Relaxed structures: β-Al0.25In0.25Ga1.5O3/β-Al0.25Ga1.75O3 on β-Al0.5Ga1.5O3(010)

Each layer is strained to the substrate's lattice, and an alloy is one ordered cell. In a superlattice, the layers' middles were held while the interfaces relaxed.

A superlattice of the two layers (Al7Ga46In3O84), relaxed in r2SCAN:
140
Lattice="5.761 0 0 -2.9107 11.788 0 0 0 21.4471" pbc="T T T"
Al 2.943 4.01 0.046
O 0.051 5.888 0.006
O 4.271 0.04 1.496
Ga 1.36 1.872 1.486
O 1.594 3.873 1.501
O 4.094 3.991 1.533
Ga -0.029 4.81 1.502
Ga 2.853 6.909 1.493
O -1.327 7.841 1.495
O 1.292 7.933 1.493
Ga 1.521 9.91 1.474
O -1.422 11.733 1.482
Ga 4.32 1.079 3.011
O 0.16 1.969 3.01
O 2.76 2.1 3.013
Al 2.949 4.018 3.033
O 0.023 5.835 3.024
O 2.814 5.875 3.014
Ga -0.118 7.757 3.019
O 0.114 9.739 3.017
O 2.705 9.852 3.01
Ga -1.456 10.729 3.019
O 4.281 0.057 4.538
Ga 1.365 1.904 4.538
O 1.603 3.878 4.538
O 4.097 3.967 4.538
Ga -0.028 4.789 4.538
Ga 2.852 6.906 4.538
O -1.323 7.819 4.538
O 1.286 7.914 4.538
Ga 1.507 9.908 4.538
O -1.415 11.772 4.538
Ga 4.32 1.092 6.051
O 0.154 1.989 6.051
O 2.76 2.104 6.051
Al 2.951 4.018 6.051
O 0.023 5.827 6.051
O 2.821 5.867 6.051
Ga -0.115 7.745 6.051
O 0.113 9.742 6.051
O 2.709 9.849 6.051
Ga -1.457 10.732 6.051
O 4.1 3.977 7.533
O 4.281 0.05 7.56
Ga 1.363 1.881 7.569
O 1.601 3.878 7.559
Ga -0.028 4.802 7.566
Ga 2.85 6.91 7.566
O -1.329 7.831 7.561
O 1.289 7.922 7.558
Ga 1.51 9.911 7.568
O -1.416 11.752 7.572
Al 2.943 4.01 9.011
Ga 4.305 1.068 9.088
O 0.159 1.913 9.078
O 2.752 2.076 9.068
O 0.049 5.885 9.051
O 2.828 5.892 9.103
Ga -0.112 7.789 9.068
O 0.119 9.752 9.076
O 2.703 9.824 9.099
Ga -1.466 10.713 9.087
O 4.21 3.939 10.378
O 1.556 3.835 10.464
O 4.273 0.024 10.6
Ga 1.32 1.833 10.612
Ga 0.01 4.852 10.556
Ga 2.87 7.001 10.582
O -1.294 7.882 10.607
O 1.279 7.952 10.609
Ga 1.517 9.911 10.637
O -1.447 11.702 10.628
O 0.115 1.896 12.141
O 2.689 1.899 12.147
In 3.001 4.027 12.081
O 0.036 5.859 12.114
Ga -0.093 7.798 12.137
Ga 4.295 0.973 12.167
O 2.834 6.106 12.177
O 0.135 9.77 12.191
O 2.665 9.835 12.223
Ga -1.48 10.689 12.167
Ga 1.275 1.8 13.703
O 1.502 3.797 13.675
O 4.326 3.892 13.673
Ga 0.043 4.917 13.696
Ga 2.884 7.121 13.699
O -1.249 7.919 13.694
O 1.283 8.028 13.697
Al 1.481 9.91 13.711
O -1.463 11.68 13.708
O 1.36 11.738 13.69
Ga 4.267 0.932 15.243
O 0.103 1.819 15.243
O 2.674 1.873 15.243
In 2.973 4.02 15.243
O 0.085 5.932 15.243
O 2.861 6.136 15.243
Ga -0.076 7.85 15.243
O 0.15 9.796 15.243
O 2.628 9.836 15.243
Ga -1.5 10.665 15.243
Ga 1.264 1.768 16.794
O 1.484 3.79 16.794
O 4.332 3.911 16.794
Ga 0.043 4.935 16.794
Ga 2.889 7.123 16.794
O -1.252 7.944 16.794
O 1.291 8.042 16.794
Al 1.491 9.917 16.794
O -1.47 11.649 16.794
O 1.357 11.732 16.794
Ga 4.284 0.94 18.34
O 2.688 1.891 18.341
O 2.832 6.107 18.316
O 2.625 9.859 18.334
Ga -1.496 10.673 18.35
O 0.102 1.875 18.354
In 2.998 4.019 18.396
O 0.042 5.869 18.382
Ga -0.088 7.808 18.362
O 0.141 9.778 18.36
Ga 1.311 1.834 19.887
Ga 0.006 4.857 19.944
Ga 2.861 7.009 19.914
O -1.29 7.868 19.891
O 1.295 8 19.885
Al 1.481 9.907 19.864
O -1.442 11.711 19.873
O 1.355 11.756 19.898
O 1.549 3.831 20.026
O 4.2 3.949 20.111
O 2.667 9.847 21.342
Ga 4.297 1.039 21.4
O 0.149 1.897 21.422
O 2.754 2.072 21.432
O 2.821 5.898 21.396
Ga -0.108 7.793 21.43
O 0.126 9.759 21.372
Ga -1.48 10.702 21.403
